Relaxed surfaces of Ag2InGaS4 (I-4)

Miller indices refer to the conventional cell with roughly a = 5.9 Å, c = 10.8 Å. A slab's termination, or an adsorbate's site, needn't be the most stable one. Unless it was free, the lattice is the bulk crystal's, which may come from another functional.

A (101) slab (6 Ag, 3 Ga, 3 In and 12 S atoms), relaxed in r2SCAN with the first 10 atoms held:
24
Lattice="5.8221 0 0 -2.911 6.1684 0 0 0 29.06" pbc="T T F"
S -1.545 5.44 11.594
Ag 2.911 3.421 12.333
S 4.515 1.514 12.862
Ag 0 5.818 13.616
S 1.545 3.926 14.423
In 0 2.047 14.899
S 1.307 0.056 15.586
Ga 2.911 4.444 16.183
S 4.277 2.692 16.727
Ag 2.911 0.673 17.466
S -1.038 4.131 7.49
Ag 3.018 5.577 8.031
Ag 3.143 2.81 8.829
S 4.341 0.568 9.338
In -0.11 4.757 9.657
S 1.266 2.818 10.458
Ga -0.006 1.003 11.057
S 1.645 4.969 18
Ag -0.1 3.278 18.779
S 1.422 1.262 19.475
In 2.937 5.41 20.097
Ga 3.262 1.559 20.682
S -1.528 3.512 20.882
S 1.246 6.047 21.737

A (110) slab (12 Ag, 6 Ga, 6 In and 24 S atoms), relaxed in r2SCAN with the first 24 atoms held:
48
Lattice="8.2337 0 0 0 10.8766 0 0 0 26.7505" pbc="T T F"
S 6.133 4.007 11.148
S 2.016 9.445 11.148
In 0 0 11.317
Ag 4.117 0 11.317
Ag 0 5.438 11.317
In 4.117 5.438 11.317
S 2.1 4.007 11.485
S 6.217 9.445 11.485
S 0.168 1.431 13.333
S 4.285 6.87 13.333
S 3.948 1.431 13.417
Ga 2.058 2.719 13.375
Ag 6.175 2.719 13.375
S 8.065 6.87 13.417
Ag 2.058 8.157 13.375
Ga 6.175 8.157 13.375
S 2.016 4.007 15.265
S 6.133 9.445 15.265
Ag 0 0 15.434
In 4.117 0 15.434
In 0 5.438 15.434
Ag 4.117 5.438 15.434
S 6.217 4.007 15.602
S 2.1 9.445 15.602
S 2.331 9.306 7.133
S 6.155 3.728 7.317
Ag 1.02 0.168 7.99
In 7.252 5.419 8.4
S 4.47 0.99 8.983
Ga 2.372 8.425 9.088
S 3.904 6.693 9.186
Ga 6.015 2.504 9.271
S 0.224 7.141 9.387
S 8.186 1.661 9.491
Ag 6.038 7.764 9.613
Ag 2.564 2.195 9.803
Ag 5.669 7.634 16.948
Ag 2.196 2.325 17.138
S 0.048 7.099 17.259
S 8.01 1.703 17.364
Ga 2.219 7.943 17.48
S 4.33 1.254 17.564
Ga 5.862 2.987 17.663
S 3.764 6.428 17.767
In 0.982 10.857 18.351
Ag 7.213 5.606 18.761
S 2.078 9.167 19.434
S 5.902 3.868 19.617

A (101) slab (6 Ag, 3 Ga, 3 In and 12 S atoms), relaxed in r2SCAN with the first 10 atoms held:
24
Lattice="5.8221 0 0 -2.911 6.1684 0 0 0 28.9922" pbc="T T F"
Ag 2.911 2.397 11.526
S 4.456 0.505 12.333
In 0 4.795 12.81
S 1.307 2.804 13.496
Ga 0 1.023 14.093
S -1.545 5.44 14.637
Ag 2.911 3.421 15.376
S 4.515 1.514 15.905
Ag 0 5.818 16.659
S 1.545 3.926 17.466
S -1.382 3.196 7.226
S 1.33 5.428 8.167
In 3.243 1.46 8.326
Ga -0.033 3.775 8.911
S 1.249 1.946 9.62
Ag 2.752 6.016 10.149
S -1.303 4.271 10.776
In 0.004 2.052 17.934
S 1.28 0.034 18.609
Ga 2.836 4.458 19.31
S 4.157 2.583 19.721
Ag 3.203 0.24 20.142
Ag 0.09 3.643 20.905
S 1.971 5.002 21.301

A (102) slab (12 Ag, 6 Ga, 6 In and 24 S atoms), relaxed in r2SCAN with the first 16 atoms held:
48
Lattice="5.8221 0 0 0 15.9338 0 0 0 24.603" pbc="T T F"
S 1.604 5.449 11.174
S 1.366 9.574 11.239
Ag 0 3.441 11.288
Ag 0 7.424 11.288
Ga 0 11.408 11.288
S 1.307 13.285 11.296
In 0 15.391 11.288
S 1.545 1.39 11.442
S 4.515 11.289 13.161
S 4.277 15.413 13.226
Ga 2.911 1.314 13.275
S 4.218 3.191 13.283
In 2.911 5.297 13.275
Ag 2.911 9.281 13.275
Ag 2.911 13.264 13.275
S 4.456 7.229 13.429
S 1.485 13.883 6.947
S 1.256 1.577 7.062
S 1.704 9.641 7.051
S 1.596 5.562 7.454
Ag 0.557 11.724 7.735
Ga 0.414 15.543 7.766
Ag 0.32 7.831 7.87
In 0.35 3.601 8.052
Ag 2.735 1.49 9.144
Ag 2.738 13.385 9.078
In 2.823 9.62 9.172
S 4.507 15.535 9.189
S 4.139 3.646 9.346
Ga 2.916 5.644 9.302
S 4.194 7.482 9.342
S 4.469 11.512 9.44
S 1.564 1.281 15.13
S 1.354 5.265 15.209
S 1.308 9.001 15.236
In 0.007 11.046 15.25
S 1.394 13.175 15.346
Ga 5.76 7.105 15.367
Ag 5.708 15.298 15.39
Ag 5.514 3.308 15.535
Ga 3.224 13.116 16.572
Ag 3.3 8.91 16.679
In 3.346 1.211 16.797
Ag 3.348 5.075 16.788
S 4.257 11.267 17.161
S 4.742 7.076 17.317
S 4.195 14.912 17.436
S 4.431 3.031 17.777

A (211) slab (10 Ag, 5 Ga, 5 In and 20 S atoms), relaxed in r2SCAN with the first 14 atoms held:
40
Lattice="6.8208 0 0 -0.6336 10.6731 0 0 0 26.748" pbc="T T F"
Ag 5.262 5.263 11.318
S 6.745 0.757 11.483
Ag 4.336 1.44 11.951
S 4.944 7.634 12.264
Ga 2.777 8.291 12.585
S 4.209 3.718 13.086
In 1.851 4.469 13.218
S 2.663 10.382 13.504
Ag 0.926 0.646 13.851
S 1.775 6.814 14.016
Ag 6.187 7.497 14.484
S 0.608 3.018 14.797
Ga 5.262 3.675 15.117
S 6.061 9.774 15.618
S 0.289 5.973 6.87
S 6.673 2.214 8.041
Ga 5.564 6.819 8.028
S 5.261 9.02 8.373
In 4.695 3.262 8.809
S 3.949 5.546 9.056
Ag 1.347 6.134 9.059
Ag 3.126 9.861 9.322
S 3.092 1.585 9.658
Ga 0.908 2.234 10.013
S 1.674 8.236 10.575
In 6.169 9.118 10.665
S 0.822 4.333 10.961
In 3.721 10.546 15.719
S 5.15 5.756 16.061
Ag 2.66 6.43 16.407
S 4.077 2.245 16.471
S 2.313 9.024 17.076
Ag 1.587 2.809 17.244
In 0.026 6.166 17.792
Ga 0.24 9.84 17.752
Ag 5.822 1.79 18.006
S 1.996 5.036 18.366
Ag 4.069 8.42 18.514
S 1.002 1.013 18.953
S 6.317 8.132 19.153
